Relaxed structures: Fm-3m TbAs(100) on P-62m NaO(10-10)

6 cells of TbAs(100) on 4 of NaO(10-10), with [001] along [1-210]; the film is strained by +4.8% and +0.7% in the plane and −0.6% along its normal. The learned potential PET-MAD placed the film on the substrate, for up to three pairs of terminations. DFT then relaxed up to 6 Å on each side of the interface, with the rest of the substrate held and the rest of the film rigid, and the same atoms of each slab alone.

The interface (24 As, 96 Na, 96 O and 24 Tb atoms), relaxed in r2SCAN+rVV10:
240
Lattice="0 6.1055 0 -17.6001 0 0 0 0 44.8" pbc="T T F"
Na -15.4 4.462 6.98
Na -11 4.462 6.98
Na -6.6 4.462 6.98
Na -2.2 4.462 6.98
Na -13.201 2.004 7.225
Na -8.801 2.004 7.225
Na -4.401 2.004 7.225
Na -0.001 2.004 7.225
O -16.851 6.067 7.18
O -13.959 6.073 7.194
O -12.451 6.067 7.18
O -9.559 6.073 7.194
O -8.051 6.067 7.18
O -5.159 6.073 7.194
O -3.651 6.067 7.18
O -0.759 6.073 7.194
O -16.165 3.062 8.748
O -14.642 3.068 8.743
O -11.765 3.062 8.748
O -10.242 3.068 8.743
O -7.365 3.062 8.748
O -5.842 3.068 8.743
O -2.965 3.062 8.748
O -1.442 3.068 8.743
Na -15.404 0.82 8.826
Na -11.004 0.82 8.826
Na -6.604 0.82 8.826
Na -2.204 0.82 8.826
Na -13.201 4.878 8.908
Na -8.801 4.878 8.908
Na -4.401 4.878 8.908
Na -0.001 4.878 8.908
Na -13.201 2.133 10.411
Na -8.801 2.133 10.411
Na -4.401 2.133 10.411
Na -0.001 2.133 10.411
O -16.833 0.012 10.628
O -13.967 0.009 10.631
O -12.433 0.012 10.628
O -9.567 0.009 10.631
O -8.033 0.012 10.628
O -5.167 0.009 10.631
O -3.633 0.012 10.628
O -0.767 0.009 10.631
Na -15.4 4.172 10.772
Na -11 4.172 10.772
Na -6.6 4.172 10.772
Na -2.2 4.172 10.772
Na -15.4 1.117 12.194
Na -11 1.117 12.194
Na -6.6 1.117 12.194
Na -2.2 1.117 12.194
O -16.828 3.053 12.366
O -13.972 3.053 12.366
O -12.428 3.053 12.366
O -9.572 3.053 12.366
O -8.028 3.053 12.366
O -5.172 3.053 12.366
O -3.628 3.053 12.366
O -0.772 3.053 12.366
Na -13.2 5.189 12.541
Na -8.8 5.189 12.541
Na -4.4 5.189 12.541
Na 0 5.189 12.541
O -16.162 0 14.128
O -14.638 0 14.128
O -11.762 0 14.128
O -10.238 0 14.128
O -7.362 0 14.128
O -5.838 0 14.128
O -2.962 0 14.128
O -1.438 0 14.128
Na -13.2 1.832 14.128
Na -8.8 1.832 14.128
Na -4.4 1.832 14.128
Na 0 1.832 14.128
Na -15.4 3.872 14.128
Na -11 3.872 14.128
Na -6.6 3.872 14.128
Na -2.2 3.872 14.128
Na -13.2 5.189 15.715
Na -8.8 5.189 15.715
Na -4.4 5.189 15.715
Na 0 5.189 15.715
O -16.828 3.053 15.891
O -13.972 3.053 15.891
O -12.428 3.053 15.891
O -9.572 3.053 15.891
O -8.028 3.053 15.891
O -5.172 3.053 15.891
O -3.628 3.053 15.891
O -0.772 3.053 15.891
Na -15.4 1.117 16.063
Na -11 1.117 16.063
Na -6.6 1.117 16.063
Na -2.2 1.117 16.063
Na -15.4 4.17 17.481
Na -11 4.17 17.481
Na -6.6 4.17 17.481
Na -2.2 4.17 17.481
O -16.828 0 17.653
O -13.972 0 17.653
O -12.428 0 17.653
O -9.572 0 17.653
O -8.028 0 17.653
O -5.172 0 17.653
O -3.628 0 17.653
O -0.772 0 17.653
Na -13.2 2.137 17.829
Na -8.8 2.137 17.829
Na -4.4 2.137 17.829
Na 0 2.137 17.829
Na -15.4 0.819 19.416
Na -11 0.819 19.416
Na -6.6 0.819 19.416
Na -2.2 0.819 19.416
O -16.162 3.053 19.416
O -14.638 3.053 19.416
O -11.762 3.053 19.416
O -10.238 3.053 19.416
O -7.362 3.053 19.416
O -5.838 3.053 19.416
O -2.962 3.053 19.416
O -1.438 3.053 19.416
Na -13.2 4.885 19.416
Na -8.8 4.885 19.416
Na -4.4 4.885 19.416
Na 0 4.885 19.416
Na -13.2 2.137 21.003
Na -8.8 2.137 21.003
Na -4.4 2.137 21.003
Na 0 2.137 21.003
O -16.828 0 21.178
O -13.972 0 21.178
O -12.428 0 21.178
O -9.572 0 21.178
O -8.028 0 21.178
O -5.172 0 21.178
O -3.628 0 21.178
O -0.772 0 21.178
Na -15.4 4.17 21.35
Na -11 4.17 21.35
Na -6.6 4.17 21.35
Na -2.2 4.17 21.35
Na -6.561 1.074 22.718
Na -11.029 1.188 22.722
Na -2.163 1.034 22.823
Na -15.392 1.158 22.812
O -8.063 3.116 22.826
O -12.403 3.13 22.948
O -9.595 3.122 22.9
O -3.646 2.935 22.959
O -5.183 2.95 22.98
O -0.744 2.977 23.034
O -13.934 3.112 22.963
O -16.809 3.019 23.072
Na -4.38 5.061 23.115
Na -13.183 5.275 23.132
Na -17.595 5.153 23.169
Na -8.819 5.232 23.154
Na -8.767 1.747 24.414
O -11.736 0.141 24.603
Na -4.397 1.474 24.584
Na -6.789 3.896 24.628
O -5.889 5.935 24.61
O -7.374 0.079 24.67
O -14.549 0.171 24.723
Na -15.237 4.042 24.705
Na -10.958 4.105 24.68
O -2.902 5.849 24.663
O -16.062 0.013 24.753
O -10.249 0.188 24.845
Na -13.07 1.995 24.799
O -1.391 5.924 24.784
Na -0.021 1.727 24.863
Na -2.28 3.677 24.905
O -8.514 3.179 25.98
O -3.918 2.621 26.315
Na -12.988 5.555 26.353
Na -6.662 1.493 26.499
O -13.957 3.401 26.516
Na -4.771 4.798 26.485
Na -8.767 5.374 26.502
Na -2.27 1.021 26.595
Na -15.188 1.438 26.554
O -12.435 3.384 26.567
Na -17.545 5.131 26.555
Na -10.431 2.204 26.818
O -0.775 2.756 26.898
O -7.366 3.635 26.861
O -4.465 1.409 27.024
O -17.349 1.652 27.097
Tb -13.41 3.58 28.802
As -13.47 0.625 28.939
As -7.729 0.662 29.056
Tb -1.696 3.594 29.132
As -16.349 3.97 29.13
Tb -16.592 0.822 29.244
Tb -4.671 0.819 29.191
As -10.495 3.739 29.18
Tb -7.576 3.714 29.169
As -4.672 3.901 29.218
As -1.817 0.493 29.278
Tb -10.585 0.525 29.474
Tb -13.543 0.675 32.025
As -13.481 3.701 31.991
As -1.742 3.687 32.047
Tb -16.395 3.768 32.004
As -10.577 0.649 32.139
As -16.431 0.74 32.068
Tb -7.591 0.679 32.062
As -4.714 0.736 32.087
Tb -1.783 0.674 32.085
Tb -10.58 3.692 32.075
As -7.629 3.721 32.087
Tb -4.69 3.752 32.055
As -13.497 0.684 34.934
As -7.63 0.684 34.934
As -1.763 0.684 34.934
As -16.43 3.737 34.934
As -10.564 3.737 34.934
As -4.697 3.737 34.934
Tb -16.429 0.685 34.964
Tb -10.562 0.685 34.964
Tb -4.695 0.685 34.964
Tb -13.495 3.738 34.964
Tb -7.629 3.738 34.964
Tb -1.762 3.738 34.964
Tb -13.499 0.686 37.729
Tb -7.632 0.686 37.729
Tb -1.766 0.686 37.729
Tb -16.432 3.739 37.729
Tb -10.566 3.739 37.729
Tb -4.699 3.739 37.729
As -16.43 0.686 37.87
As -10.563 0.686 37.87
As -4.696 0.686 37.87
As -13.496 3.739 37.87
As -7.63 3.739 37.87
As -1.763 3.739 37.87

The strained slab of Fm-3m TbAs(100) alone (24 As and 24 Tb atoms), relaxed in r2SCAN+rVV10:
48
Lattice="0 6.1055 0 -17.6001 0 0 0 0 22.4" pbc="T T F"
As -13.51 0.679 6.839
As -7.643 0.679 6.839
As -1.777 0.679 6.839
As -16.443 3.732 6.839
As -10.577 3.732 6.839
As -4.71 3.732 6.839
Tb -16.446 0.679 6.984
Tb -10.579 0.679 6.984
Tb -4.712 0.679 6.984
Tb -13.512 3.732 6.984
Tb -7.646 3.732 6.984
Tb -1.779 3.732 6.984
Tb -13.51 0.677 9.742
Tb -7.643 0.677 9.742
Tb -1.776 0.677 9.742
Tb -16.443 3.729 9.742
Tb -10.576 3.729 9.742
Tb -4.71 3.729 9.742
As -16.443 0.678 9.783
As -10.576 0.678 9.783
As -4.71 0.678 9.783
As -13.51 3.731 9.783
As -7.643 3.731 9.783
As -1.776 3.731 9.783
As -13.51 0.674 12.625
As -7.643 0.674 12.625
As -1.776 0.674 12.625
As -16.443 3.727 12.625
As -10.577 3.727 12.625
As -4.71 3.727 12.625
Tb -16.442 0.675 12.656
Tb -10.575 0.675 12.656
Tb -4.708 0.675 12.656
Tb -13.508 3.728 12.656
Tb -7.642 3.728 12.656
Tb -1.775 3.728 12.656
Tb -13.512 0.676 15.421
Tb -7.645 0.676 15.421
Tb -1.779 0.676 15.421
Tb -16.445 3.729 15.421
Tb -10.579 3.729 15.421
Tb -4.712 3.729 15.421
As -16.443 0.676 15.561
As -10.576 0.676 15.561
As -4.709 0.676 15.561
As -13.509 3.728 15.561
As -7.643 3.728 15.561
As -1.776 3.728 15.561
